Relaxed point defects in RbScO2 (P63/mmc)

Each is one defect in a periodic cell, named by the atoms that it adds and removes. Nearby atoms may have rearranged, and its site needn't be the most stable one. Unless it was free, the lattice is the bulk crystal's, which may come from another functional.

O in place of one Rb atom (O37Rb17Sc18, charge -2, atomic moments summing to 0.9 μB), loosely relaxed in r2SCAN:
72
Lattice="9.7481 0 0 4.874 8.4421 0 0 0 12.7859" pbc="T T T"
Sc 4.811 2.79 0.004
Sc 8.078 2.806 0.023
Sc 12.947 5.587 0.002
Sc 4.85 8.399 0.022
Sc 11.219 2.72 0.342
O 1.7 0.697 0.968
O 8.047 0.891 1.003
O 9.582 3.937 0.967
O 8.105 6.552 1.043
O 4.874 0.909 1.067
O 6.469 3.738 1.077
O 3.25 3.752 1.105
O 4.847 6.542 1.081
O 11.349 6.582 1.069
O 10.468 2.348 2.25
Rb 3.19 1.869 3.227
Rb 6.61 1.867 3.188
Rb 8.214 4.556 3.193
Rb 4.899 4.695 3.196
Rb 11.355 4.677 3.234
Rb 9.719 7.49 3.172
Rb 6.438 7.619 3.192
Rb 13.054 7.61 3.19
O 4.882 0.937 5.345
O 6.505 3.747 5.344
O 4.872 6.571 5.342
O 8.125 6.564 5.335
O 11.376 6.579 5.349
O 1.648 0.928 5.414
O 8.115 0.934 5.389
O 3.255 3.756 5.358
O 9.754 3.78 5.42
Sc 3.245 0.005 6.42
Sc 6.508 0.007 6.41
Sc 9.754 0.018 6.397
Sc 4.876 2.814 6.415
Sc 8.143 2.81 6.4
Sc 11.361 2.808 6.404
Sc 3.25 5.631 6.417
Sc 6.507 5.633 6.397
Sc 9.752 5.623 6.425
O 3.264 1.879 7.504
O 6.496 1.882 7.497
O 9.749 1.875 7.511
O 4.873 4.689 7.48
O 8.111 4.697 7.497
O 11.385 4.701 7.506
O 6.498 7.491 7.496
O 9.752 7.51 7.49
O 13.001 7.501 7.497
Rb 4.871 0.939 9.597
Rb 8.125 0.939 9.617
Rb 6.469 3.75 9.596
Rb 4.858 6.543 9.595
Rb 8.117 6.561 9.574
Rb 11.371 6.562 9.596
Rb 1.615 0.942 9.662
Rb 3.219 3.733 9.661
Rb 9.746 3.742 9.665
O 8.048 4.69 11.644
O 6.462 7.435 11.639
O 9.75 7.503 11.639
O 3.264 1.848 11.724
O 6.473 1.885 11.688
O 4.836 4.667 11.711
O 11.358 4.714 11.725
O 12.992 7.475 11.684
O 9.726 1.859 11.791
Sc 9.731 5.65 12.732
Sc 8.126 8.414 12.734
Sc 6.484 5.618 12.778
Sc 11.366 8.435 12.766

O in place of one Sc atom (O37Rb18Sc17, charge +1), loosely relaxed in r2SCAN:
72
Lattice="9.7481 0 0 4.874 8.4421 0 0 0 12.7859" pbc="T T T"
Sc 1.54 2.667 0.002
Sc 8.16 2.747 0.001
Sc 4.87 2.81 0.009
Sc 12.858 5.393 0.003
Sc 8.063 8.436 0.009
Sc 6.405 0.065 0.106
O 4.742 6.697 0.898
O 4.872 0.926 1.088
O 3.258 3.742 1.104
O 9.744 3.739 1.075
O 6.454 3.798 1.055
O 8.1 6.524 1.063
O 11.384 6.519 1.066
O 1.822 1.002 1.151
O 7.892 1.05 1.192
Rb 9.748 1.836 3.132
Rb 3.272 1.896 3.246
Rb 4.861 4.737 3.231
Rb 8.117 4.669 3.18
Rb 11.354 4.668 3.218
Rb 6.475 7.518 3.153
Rb 9.731 7.498 3.214
Rb 12.981 7.527 3.192
Rb 6.452 1.918 3.277
O 1.631 0.937 5.323
O 8.121 0.938 5.318
O 9.752 3.745 5.31
O 3.265 3.761 5.333
O 6.478 3.762 5.322
O 4.873 6.58 5.302
O 8.12 6.576 5.298
O 11.383 6.577 5.305
O 4.876 0.94 5.352
Sc 3.248 0.001 6.4
Sc 6.505 0.009 6.406
Sc 9.75 0.006 6.392
Sc 4.878 2.819 6.42
Sc 8.125 2.815 6.385
Sc 11.37 2.811 6.396
Sc 3.256 5.639 6.391
Sc 6.503 5.636 6.376
Sc 9.749 5.631 6.366
O 8.121 4.694 7.433
O 3.243 1.874 7.475
O 6.511 1.878 7.486
O 9.742 1.88 7.464
O 4.878 4.706 7.479
O 11.377 4.71 7.452
O 6.499 7.499 7.466
O 9.769 7.493 7.46
O 13.01 7.508 7.482
Rb 9.755 3.789 9.539
Rb 8.185 6.551 9.507
Rb 1.598 0.919 9.65
Rb 4.864 0.924 9.606
Rb 8.149 0.927 9.635
Rb 3.245 3.728 9.565
Rb 6.505 3.737 9.57
Rb 4.908 6.568 9.599
Rb 11.422 6.583 9.556
O 9.713 2.078 11.635
O 6.719 7.362 11.597
O 6.473 1.833 11.729
O 3.245 1.865 11.714
O 4.828 4.681 11.724
O 8.119 4.684 11.696
O 11.361 4.69 11.683
O 9.811 7.489 11.733
O 13.19 7.453 11.905
Sc 6.6 5.565 12.682
Sc 9.744 5.618 12.781
O 4.527 7.788 12.781

O in place of one Sc atom (O37Rb18Sc17, charge -1), loosely relaxed in r2SCAN:
72
Lattice="9.7481 0 0 4.874 8.4421 0 0 0 12.7859" pbc="T T T"
Sc 1.523 2.636 0.002
Sc 8.15 2.731 0.026
Sc 4.881 2.814 0.017
Sc 12.861 5.412 0.007
Sc 6.463 0.067 0.145
O 4.724 6.615 0.911
O 4.86 0.938 1.094
O 3.262 3.745 1.115
O 9.748 3.734 1.099
O 6.432 3.834 1.058
O 8.105 6.529 1.086
O 11.357 6.495 1.125
O 1.834 1.004 1.161
O 7.825 1.112 1.248
Rb 9.734 1.827 3.095
Rb 6.458 7.526 3.089
Rb 12.97 7.555 3.147
Rb 3.264 1.901 3.224
Rb 8.11 4.669 3.155
Rb 11.35 4.663 3.21
Rb 4.851 4.76 3.192
Rb 9.722 7.51 3.196
Rb 6.412 1.951 3.266
O 1.632 0.941 5.325
O 8.12 0.945 5.326
O 9.754 3.748 5.311
O 3.268 3.768 5.339
O 6.478 3.772 5.333
O 4.871 6.582 5.31
O 8.121 6.58 5.301
O 11.386 6.578 5.31
O 4.876 0.944 5.361
Sc 0.006 0.008 6.397
Sc 3.247 0.009 6.4
Sc 6.509 0.013 6.408
Sc 1.623 2.812 6.396
Sc 4.876 2.825 6.425
Sc 8.131 2.818 6.388
Sc 3.26 5.645 6.399
Sc 6.503 5.643 6.383
Sc 9.755 5.633 6.362
O 8.126 4.692 7.427
O 3.245 1.88 7.477
O 6.511 1.883 7.489
O 9.747 1.883 7.463
O 4.879 4.711 7.485
O 11.375 4.711 7.451
O 6.506 7.504 7.466
O 9.775 7.499 7.451
O 13.013 7.513 7.483
Rb 8.24 6.528 9.514
Rb 4.866 0.916 9.64
Rb 3.245 3.727 9.585
Rb 6.516 3.743 9.596
Rb 9.765 3.772 9.569
Rb 11.442 6.577 9.591
Rb 1.603 0.908 9.688
Rb 8.158 0.925 9.692
Rb 4.931 6.589 9.677
O 6.861 7.332 11.529
O 9.709 2.081 11.624
O 6.477 1.847 11.712
O 3.244 1.875 11.694
O 4.822 4.661 11.681
O 8.128 4.671 11.7
O 11.356 4.689 11.682
O 9.868 7.478 11.731
O 13.027 7.397 11.853
Sc 6.582 5.634 12.643
O 4.523 7.671 12.657
Sc 9.738 5.626 12.774
Sc 8.062 8.428 12.761

O in place of one Sc atom (O37Rb18Sc17, charge -3), loosely relaxed in r2SCAN:
72
Lattice="9.7481 0 0 4.874 8.4421 0 0 0 12.7859" pbc="T T T"
Sc 4.87 2.869 0.047
O 4.983 7.116 0.554
O 4.873 0.991 1.068
O 3.248 3.751 1.059
O 6.504 3.776 1.058
O 9.751 3.804 1.11
O 8.111 6.591 1.107
O 11.379 6.606 1.107
O 1.86 1.112 1.153
O 7.889 1.115 1.158
O 4.756 6.022 1.515
Rb 9.748 1.855 3.008
Rb 6.428 7.533 3.014
Rb 8.097 4.696 3.109
Rb 11.411 4.704 3.096
Rb 9.73 7.53 3.105
Rb 13.001 7.568 3.083
Rb 3.262 1.881 3.174
Rb 6.472 1.891 3.169
Rb 4.876 4.526 3.391
O 1.62 0.945 5.311
O 4.874 0.964 5.335
O 8.123 0.951 5.319
O 9.748 3.754 5.286
O 4.868 6.564 5.323
O 8.108 6.58 5.285
O 11.38 6.582 5.289
O 3.24 3.747 5.373
O 6.505 3.747 5.373
Sc 9.748 5.637 6.332
Sc 3.24 0.011 6.369
Sc 6.501 0.013 6.379
Sc 9.746 0.011 6.381
Sc 4.871 2.809 6.45
Sc 8.129 2.818 6.382
Sc 11.364 2.818 6.378
Sc 6.499 5.645 6.398
Sc 12.993 5.644 6.403
O 9.747 1.885 7.444
O 8.133 4.705 7.42
O 11.359 4.704 7.422
O 6.5 7.516 7.442
O 9.746 7.516 7.398
O 12.994 7.516 7.447
O 3.241 1.875 7.477
O 6.502 1.877 7.482
O 4.872 4.713 7.482
Rb 8.186 6.565 9.534
Rb 11.322 6.569 9.547
Rb 9.753 3.816 9.581
Rb 4.877 0.937 9.662
Rb 1.596 0.96 9.713
Rb 8.16 0.958 9.724
Rb 3.243 3.8 9.655
Rb 6.51 3.8 9.653
Rb 4.878 6.665 9.763
O 6.821 7.415 11.506
O 12.688 7.419 11.531
O 3.263 1.924 11.642
O 6.489 1.927 11.645
O 9.749 2.181 11.592
O 4.873 4.739 11.686
O 8.135 4.755 11.691
O 11.377 4.758 11.703
O 9.75 7.52 11.712
Sc 3.183 0.045 12.749
Sc 6.511 5.73 12.74
Sc 9.755 5.673 12.737
Sc 13.005 5.752 12.746
Sc 6.557 0.05 12.757
Sc 8.156 2.782 12.776
Sc 11.348 2.786 12.778

O in place of one Sc atom (O37Rb18Sc17, charge -2, atomic moments summing to 0.9 μB), loosely relaxed in r2SCAN:
72
Lattice="9.7481 0 0 4.874 8.4421 0 0 0 12.7859" pbc="T T T"
Sc 3.21 0.054 0.022
Sc 6.539 0.053 0.019
Sc 8.169 2.749 -0.001
Sc 11.331 2.752 0
Sc 4.873 2.853 0.034
O 4.879 7.172 0.268
O 4.873 0.965 1.076
O 3.259 3.789 1.06
O 6.49 3.789 1.059
O 9.749 3.785 1.107
O 8.111 6.571 1.108
O 11.384 6.573 1.107
O 1.861 1.09 1.178
O 7.884 1.091 1.179
O 4.869 6.244 1.379
Rb 9.745 1.849 3.047
Rb 8.106 4.693 3.141
Rb 11.385 4.694 3.139
Rb 6.489 7.562 3.123
Rb 13 7.564 3.13
Rb 3.28 1.92 3.207
Rb 6.462 1.921 3.207
Rb 9.744 7.527 3.152
Rb 4.872 4.64 3.312
O 1.624 0.957 5.32
O 4.872 0.964 5.341
O 8.122 0.957 5.321
O 9.747 3.761 5.292
O 4.873 6.583 5.319
O 8.111 6.589 5.293
O 11.381 6.59 5.295
O 3.254 3.768 5.352
O 6.491 3.769 5.351
Sc 9.746 5.643 6.337
Sc 3.243 0.023 6.388
Sc 6.502 0.025 6.387
Sc 9.747 0.022 6.398
Sc 4.874 2.826 6.432
Sc 8.127 2.826 6.382
Sc 11.365 2.826 6.383
Sc 6.497 5.654 6.398
Sc 12.997 5.654 6.398
O 8.13 4.71 7.426
O 11.364 4.71 7.424
O 9.747 7.519 7.417
O 3.243 1.889 7.476
O 6.503 1.889 7.478
O 9.746 1.897 7.451
O 4.872 4.72 7.483
O 6.498 7.523 7.458
O 12.995 7.523 7.458
Rb 8.17 6.566 9.519
Rb 11.325 6.564 9.521
Rb 4.876 0.935 9.65
Rb 3.239 3.774 9.611
Rb 6.511 3.773 9.609
Rb 9.75 3.802 9.571
Rb 1.597 0.949 9.696
Rb 8.155 0.95 9.702
Rb 4.875 6.632 9.729
O 12.691 7.393 11.549
O 9.749 2.144 11.607
O 6.803 7.39 11.552
O 3.257 1.902 11.669
O 6.49 1.905 11.671
O 4.874 4.691 11.681
O 8.124 4.731 11.696
O 11.373 4.73 11.697
O 9.744 7.505 11.715
Sc 6.556 5.645 12.717
Sc 12.944 5.65 12.714
Sc 9.75 5.661 12.75

Rb in place of one O atom (O35Rb19Sc18, charge +1), loosely relaxed in r2SCAN:
72
Lattice="9.7481 0 0 4.874 8.4421 0 0 0 12.7859" pbc="T T T"
Sc 1.64 2.817 0.045
Sc 4.877 2.815 -0.001
Sc 8.112 2.819 0.047
Sc 3.256 5.623 0.003
Sc 6.498 5.624 0.005
Sc 9.752 5.648 0.047
Sc 4.876 8.429 0.045
Sc 8.146 8.429 0.036
Sc 11.356 8.429 0.041
O 1.626 0.943 1.084
O 4.877 0.927 1.095
O 8.13 0.941 1.087
O 3.246 3.748 1.083
O 6.511 3.745 1.085
O 9.75 3.757 1.086
O 4.878 6.578 1.084
O 8.136 6.578 1.096
O 11.366 6.577 1.098
Rb 6.484 1.864 3.15
Rb 4.877 4.695 3.102
Rb 12.977 7.512 3.148
Rb 3.267 1.867 3.151
Rb 9.759 1.896 3.178
Rb 8.134 4.723 3.162
Rb 11.372 4.721 3.157
Rb 6.527 7.514 3.152
Rb 9.751 7.506 3.253
O 3.349 3.825 5.188
O 6.403 3.832 5.202
O 4.881 6.452 5.21
O 4.88 0.952 5.331
O 11.391 6.577 5.344
O 1.553 0.984 5.39
O 8.201 0.983 5.378
O 9.757 3.702 5.351
O 8.115 6.572 5.36
Sc 7.854 2.938 6.118
Sc 1.897 2.952 6.125
Sc 4.871 8.14 6.115
Sc 3.264 -0.001 6.418
Sc 4.875 2.808 6.412
Sc 6.509 5.621 6.417
Sc 9.755 5.614 6.399
Sc 12.993 5.623 6.418
Sc 11.365 8.438 6.415
O 3.214 1.9 7.441
O 8.115 4.586 7.43
O 11.385 4.601 7.43
O 6.416 7.522 7.435
O 13.077 7.522 7.444
O 6.547 1.899 7.454
O 4.875 4.682 7.474
O 9.753 7.489 7.487
Rb 9.743 1.921 7.723
Rb 4.874 0.936 9.577
Rb 3.254 3.73 9.593
Rb 6.502 3.734 9.596
Rb 8.108 6.54 9.576
Rb 11.394 6.546 9.576
Rb 4.878 6.557 9.606
Rb 1.751 0.843 9.858
Rb 8.007 0.857 9.86
Rb 9.745 3.888 9.905
O 3.267 1.875 11.743
O 6.486 1.874 11.745
O 9.752 1.872 11.71
O 4.875 4.687 11.726
O 11.389 4.704 11.747
O 6.507 7.483 11.747
O 9.753 7.498 11.715
O 12.992 7.488 11.746
O 8.112 4.7 11.752

Rb in place of one O atom (O35Rb19Sc18, charge +3), relaxed in r2SCAN:
72
Lattice="9.7481 0 0 4.874 8.4421 0 0 0 12.7859" pbc="T T T"
Sc 1.642 2.819 0.045
Sc 4.877 2.815 0
Sc 8.112 2.82 0.045
Sc 3.255 5.622 0.002
Sc 6.499 5.623 0.001
Sc 9.751 5.652 0.045
Sc 4.877 8.423 0.045
Sc 8.149 8.427 0.044
Sc 11.352 8.426 0.045
O 1.624 0.938 1.079
O 4.876 0.919 1.1
O 8.13 0.938 1.08
O 3.24 3.741 1.082
O 6.514 3.742 1.082
O 9.751 3.745 1.079
O 4.877 6.577 1.081
O 8.141 6.573 1.099
O 11.36 6.572 1.1
Rb 3.265 1.855 3.124
Rb 6.484 1.855 3.123
Rb 9.749 1.873 3.138
Rb 4.875 4.688 3.083
Rb 8.133 4.71 3.122
Rb 11.365 4.709 3.124
Rb 6.523 7.498 3.122
Rb 12.976 7.497 3.123
Rb 9.749 7.501 3.238
O 3.364 3.816 5.217
O 6.39 3.817 5.216
O 4.878 6.436 5.218
O 4.877 0.947 5.382
O 1.547 0.984 5.391
O 8.205 0.983 5.388
O 9.751 3.657 5.392
O 8.12 6.561 5.38
O 11.384 6.561 5.382
Sc 1.89 2.964 6.089
Sc 7.864 2.964 6.085
Sc 4.877 8.14 6.086
Sc 4.877 2.807 6.427
Sc 6.509 5.63 6.427
Sc 9.751 5.627 6.411
Sc 12.994 5.63 6.428
Sc 8.129 8.44 6.412
Sc 11.375 8.441 6.41
O 3.178 1.937 7.416
O 6.58 1.937 7.415
O 8.111 4.596 7.415
O 11.391 4.594 7.416
O 6.413 7.536 7.414
O 13.092 7.541 7.414
O 4.877 4.689 7.455
O 9.75 7.502 7.484
Rb 9.747 1.872 7.742
Rb 4.88 0.955 9.605
Rb 3.257 3.752 9.627
Rb 6.502 3.751 9.626
Rb 4.878 6.564 9.626
Rb 8.111 6.556 9.606
Rb 11.396 6.557 9.606
Rb 1.769 0.858 9.914
Rb 7.988 0.855 9.918
Rb 9.754 3.912 9.914
O 3.273 1.876 11.745
O 6.481 1.875 11.747
O 9.751 1.872 11.681
O 4.877 4.688 11.729
O 8.115 4.703 11.745
O 11.388 4.704 11.745
O 6.509 7.483 11.747
O 9.751 7.501 11.709
O 12.992 7.482 11.749

Rb in place of one O atom (O35Rb19Sc18, charge -1), loosely relaxed in r2SCAN:
72
Lattice="9.7481 0 0 4.874 8.4421 0 0 0 12.7859" pbc="T T T"
Sc 1.639 2.819 0.045
Sc 4.879 2.815 0.003
Sc 8.121 2.816 0.031
Sc 3.257 5.625 0.003
Sc 6.502 5.624 0.005
Sc 9.755 5.646 0.041
Sc 4.877 8.432 0.034
Sc 8.146 8.432 0.038
Sc 11.362 8.432 0.031
O 1.637 0.938 1.092
O 4.885 0.926 1.1
O 8.135 0.942 1.089
O 6.518 3.748 1.085
O 3.255 3.751 1.088
O 9.756 3.758 1.094
O 4.882 6.577 1.087
O 8.142 6.575 1.1
O 11.372 6.576 1.101
Rb 4.885 4.691 3.123
Rb 3.278 1.867 3.174
Rb 6.503 1.863 3.166
Rb 9.778 1.888 3.197
Rb 8.142 4.713 3.174
Rb 11.383 4.713 3.171
Rb 6.529 7.503 3.172
Rb 12.993 7.513 3.166
Rb 9.756 7.506 3.254
O 3.344 3.802 5.19
O 6.423 3.816 5.197
O 4.896 6.464 5.197
O 4.885 0.945 5.325
O 1.605 0.955 5.322
O 9.756 3.714 5.331
O 8.124 6.563 5.333
O 11.385 6.568 5.323
O 8.204 0.984 5.376
Sc 7.863 2.937 6.158
Sc 1.87 2.955 6.169
Sc 4.857 8.154 6.157
Sc 3.243 0.006 6.393
Sc 4.868 2.808 6.404
Sc 6.5 5.626 6.411
Sc 9.751 5.617 6.397
Sc 12.989 5.622 6.404
Sc 11.36 8.431 6.424
O 8.108 4.605 7.445
O 6.418 7.531 7.444
O 3.191 1.899 7.467
O 6.52 1.896 7.463
O 11.366 4.633 7.466
O 4.87 4.688 7.473
O 9.733 7.491 7.486
O 13.028 7.509 7.46
Rb 9.774 1.888 7.732
Rb 4.853 0.939 9.562
Rb 3.242 3.745 9.579
Rb 6.495 3.731 9.587
Rb 8.097 6.547 9.567
Rb 11.374 6.548 9.561
Rb 4.856 6.565 9.585
Rb 8.001 0.862 9.809
Rb 1.746 0.859 9.858
Rb 9.748 3.89 9.855
O 3.27 1.877 11.749
O 6.486 1.87 11.742
O 9.76 1.879 11.722
O 4.878 4.687 11.725
O 8.116 4.704 11.743
O 11.388 4.7 11.75
O 6.51 7.484 11.744
O 9.75 7.499 11.714
O 12.992 7.487 11.744

Rb in place of one O atom (O35Rb19Sc18, charge +2, atomic moments summing to 0.9 μB), loosely relaxed in r2SCAN:
72
Lattice="9.7481 0 0 4.874 8.4421 0 0 0 12.7859" pbc="T T T"
Sc 1.642 2.819 0.046
Sc 8.111 2.82 0.048
Sc 3.255 5.622 0.001
Sc 6.5 5.622 0.002
Sc 9.751 5.648 0.049
Sc 4.877 8.425 0.047
Sc 8.148 8.428 0.042
Sc 11.353 8.428 0.044
O 1.624 0.941 1.081
O 4.876 0.922 1.097
O 8.131 0.939 1.083
O 3.243 3.744 1.081
O 6.512 3.743 1.082
O 9.752 3.748 1.083
O 4.877 6.577 1.081
O 8.139 6.575 1.097
O 11.363 6.574 1.097
Rb 3.265 1.859 3.141
Rb 6.486 1.858 3.138
Rb 4.876 4.69 3.093
Rb 8.134 4.714 3.143
Rb 11.369 4.714 3.143
Rb 6.525 7.505 3.137
Rb 12.977 7.504 3.135
Rb 9.754 1.884 3.162
Rb 9.75 7.503 3.248
O 3.357 3.823 5.197
O 6.398 3.827 5.207
O 4.88 6.442 5.207
O 4.88 0.95 5.352
O 1.549 0.983 5.392
O 8.203 0.982 5.382
O 9.753 3.675 5.38
O 8.117 6.567 5.369
O 11.389 6.57 5.358
Sc 1.896 2.96 6.111
Sc 7.855 2.951 6.106
Sc 4.872 8.136 6.097
Sc 3.259 0 6.415
Sc 4.875 2.809 6.42
Sc 6.507 5.628 6.421
Sc 9.753 5.622 6.407
Sc 12.995 5.628 6.421
Sc 11.369 8.44 6.411
O 3.195 1.914 7.434
O 6.566 1.914 7.441
O 8.109 4.594 7.424
O 11.39 4.604 7.424
O 6.412 7.531 7.427
O 13.085 7.533 7.432
O 4.876 4.688 7.467
O 9.753 7.496 7.487
Rb 9.746 1.896 7.731
Rb 4.878 0.947 9.585
Rb 3.254 3.74 9.606
Rb 6.501 3.743 9.608
Rb 8.109 6.55 9.587
Rb 4.878 6.56 9.613
Rb 11.396 6.553 9.587
Rb 1.758 0.853 9.889
Rb 8 0.859 9.891
Rb 9.75 3.899 9.904
O 3.27 1.875 11.744
O 6.484 1.875 11.746
O 9.751 1.874 11.696
O 4.877 4.687 11.728
O 8.115 4.701 11.748
O 11.387 4.703 11.745
O 6.508 7.483 11.748
O 9.752 7.499 11.713
O 12.992 7.485 11.748
Sc 4.877 2.814 12.784

Sc in place of one O atom (O35Rb18Sc19, charge +1, atomic moments summing to 1.8 μB), loosely relaxed in r2SCAN:
72
Lattice="9.7481 0 0 4.874 8.4421 0 0 0 12.7859" pbc="T T T"
Sc 4.876 2.837 0.02
Sc 8.099 2.83 0.01
Sc 6.483 5.618 0.018
Sc 11.36 2.869 0.091
Sc 8.153 8.428 0.11
Sc 14.57 8.429 0.089
O 11.352 6.578 1.043
O 1.612 0.947 1.111
O 4.873 0.937 1.106
O 8.094 0.941 1.094
O 3.232 3.788 1.104
O 6.49 3.76 1.088
O 9.734 3.78 1.094
O 4.838 6.566 1.1
O 8.127 6.57 1.102
Rb 11.355 4.734 3.129
Rb 9.754 7.499 3.145
Rb 12.945 7.495 3.121
Rb 3.235 1.89 3.171
Rb 6.471 1.895 3.165
Rb 9.722 1.892 3.161
Rb 4.876 4.687 3.162
Rb 8.096 4.701 3.165
Rb 6.483 7.502 3.172
O 3.306 3.803 5.226
O 4.853 6.487 5.224
O 4.876 0.951 5.257
O 8.051 0.989 5.26
O 6.483 3.755 5.306
O 9.683 3.782 5.27
O 8.116 6.556 5.259
O 11.341 6.586 5.275
O 1.592 0.944 5.451
Sc 11.375 3.061 6.146
Sc 14.389 8.323 6.118
Sc 8.263 8.366 6.189
Sc 12.982 5.636 6.347
Sc 6.467 0.008 6.364
Sc 4.862 2.846 6.374
Sc 8.033 2.87 6.359
Sc 6.469 5.614 6.376
Sc 9.729 5.647 6.362
O 6.475 1.888 7.428
O 4.852 4.703 7.436
O 8.103 4.702 7.427
O 11.359 4.741 7.382
O 9.735 7.513 7.417
O 12.944 7.492 7.377
O 3.277 1.942 7.454
O 6.469 7.424 7.464
Sc 1.505 0.975 7.714
Rb 8.083 0.942 9.597
Rb 4.862 0.956 9.578
Rb 3.214 3.768 9.573
Rb 6.483 3.765 9.591
Rb 9.731 3.774 9.6
Rb 4.845 6.598 9.579
Rb 8.107 6.569 9.58
Rb 11.351 6.578 9.573
Rb 1.715 0.9 10.265
O 6.479 1.893 11.73
O 4.86 4.699 11.723
O 8.102 4.7 11.727
O 11.357 4.69 11.721
O 9.713 7.528 11.715
O 12.989 7.52 11.723
O 3.279 1.923 11.828
O 9.718 1.895 11.796
O 6.476 7.462 11.823
Sc 6.483 0.012 12.777
Sc 9.733 5.638 12.776
Sc 12.981 5.638 12.776

Sc in place of one O atom (O35Rb18Sc19, charge +3), relaxed in r2SCAN:
72
Lattice="9.7481 0 0 4.874 8.4421 0 0 0 12.7859" pbc="T T T"
Sc 6.478 0.014 0.001
Sc 4.864 2.834 0.025
Sc 8.092 2.832 0.022
Sc 6.476 5.625 0.026
Sc 9.726 5.638 0.001
Sc 12.975 5.639 0.006
Sc 11.352 2.863 0.089
Sc 8.135 8.435 0.091
Sc 14.569 8.436 0.089
O 1.604 0.95 1.122
O 4.861 0.942 1.107
O 8.094 0.943 1.106
O 3.224 3.776 1.109
O 6.482 3.76 1.093
O 9.73 3.774 1.106
O 4.84 6.575 1.108
O 8.113 6.574 1.107
O 11.349 6.58 1.058
Rb 3.227 1.889 3.14
Rb 6.479 1.89 3.142
Rb 4.863 4.694 3.141
Rb 8.098 4.696 3.141
Rb 11.35 4.736 3.108
Rb 6.474 7.512 3.141
Rb 9.76 7.495 3.098
Rb 12.943 7.498 3.108
Rb 9.724 1.888 3.154
O 4.894 0.96 5.277
O 8.084 0.965 5.312
O 3.267 3.792 5.278
O 6.479 3.759 5.333
O 9.705 3.773 5.314
O 4.84 6.527 5.274
O 8.113 6.539 5.28
O 11.344 6.582 5.335
O 1.553 0.975 5.606
Sc 8.39 8.292 6.134
Sc 11.379 3.127 6.167
Sc 14.353 8.277 6.163
Sc 6.491 0.011 6.393
Sc 4.899 2.861 6.41
Sc 8.008 2.882 6.353
Sc 6.47 5.584 6.41
Sc 9.733 5.63 6.392
Sc 12.97 5.641 6.386
O 6.49 1.9 7.433
O 4.856 4.698 7.432
O 8.095 4.687 7.431
O 11.353 4.726 7.418
O 9.717 7.523 7.416
O 12.957 7.503 7.416
O 3.276 1.962 7.534
O 6.419 7.428 7.533
Sc 1.675 0.902 7.595
Rb 11.347 6.584 9.645
Rb 8.088 0.948 9.664
Rb 4.872 0.956 9.662
Rb 3.227 3.787 9.662
Rb 6.472 3.769 9.655
Rb 9.722 3.781 9.665
Rb 4.831 6.568 9.665
Rb 8.107 6.564 9.662
Rb 1.62 0.942 10.201
O 6.478 1.893 11.733
O 4.854 4.7 11.738
O 8.099 4.701 11.732
O 11.35 4.692 11.728
O 9.714 7.523 11.726
O 12.984 7.523 11.73
O 3.255 1.905 11.796
O 9.708 1.898 11.789
O 6.474 7.484 11.796

Sc in place of one O atom (O35Rb18Sc19, charge +5), relaxed in r2SCAN:
72
Lattice="9.7481 0 0 4.874 8.4421 0 0 0 12.7859" pbc="T T T"
Sc 1.63 2.815 0.022
Sc 4.876 2.813 0.004
Sc 8.121 2.816 0.021
Sc 3.25 5.627 0.007
Sc 6.502 5.627 0.005
Sc 9.75 5.636 0.032
Sc 4.876 8.437 0.023
Sc 8.134 8.435 0.032
Sc 11.366 8.435 0.032
O 1.621 0.941 1.1
O 4.875 0.942 1.107
O 8.13 0.941 1.099
O 3.235 3.741 1.077
O 6.515 3.742 1.077
O 9.75 3.743 1.099
O 4.876 6.584 1.077
O 8.121 6.562 1.108
O 11.378 6.562 1.108
Rb 4.87 4.695 3.027
Rb 3.261 1.861 3.089
Rb 6.484 1.862 3.084
Rb 9.748 1.87 3.067
Rb 8.128 4.703 3.087
Rb 11.365 4.702 3.092
Rb 6.514 7.5 3.098
Rb 12.981 7.5 3.098
Rb 9.748 7.501 3.181
O 3.43 3.852 5.223
O 6.312 3.859 5.215
O 4.876 6.371 5.235
O 4.875 0.911 5.438
O 8.145 6.576 5.437
O 11.357 6.574 5.436
O 8.359 1.063 5.642
O 9.751 3.483 5.604
O 1.389 1.066 5.666
Sc 2.085 3.068 6.217
Sc 7.663 3.071 6.194
Sc 4.877 7.916 6.254
Sc 4.875 2.806 6.472
Sc 6.507 5.63 6.471
Sc 12.994 5.628 6.47
Sc 9.75 5.689 6.468
Sc 8.179 8.406 6.479
Sc 11.318 8.405 6.473
Sc 9.737 1.901 6.7
O 3.23 1.948 7.437
O 6.536 1.949 7.425
O 8.085 4.607 7.416
O 11.416 4.614 7.428
O 6.435 7.479 7.448
O 13.068 7.486 7.446
O 4.877 4.688 7.463
O 9.751 7.497 7.515
Rb 4.88 0.946 9.717
Rb 3.265 3.76 9.708
Rb 6.495 3.758 9.704
Rb 4.879 6.553 9.716
Rb 8.123 6.559 9.716
Rb 11.384 6.56 9.716
Rb 1.654 0.925 9.787
Rb 8.104 0.924 9.787
Rb 9.754 3.777 9.788
O 3.249 1.863 11.726
O 6.503 1.864 11.726
O 9.75 1.875 11.706
O 4.876 4.689 11.742
O 8.137 4.692 11.726
O 11.362 4.692 11.727
O 6.51 7.511 11.728
O 9.75 7.502 11.744
O 12.99 7.511 11.729
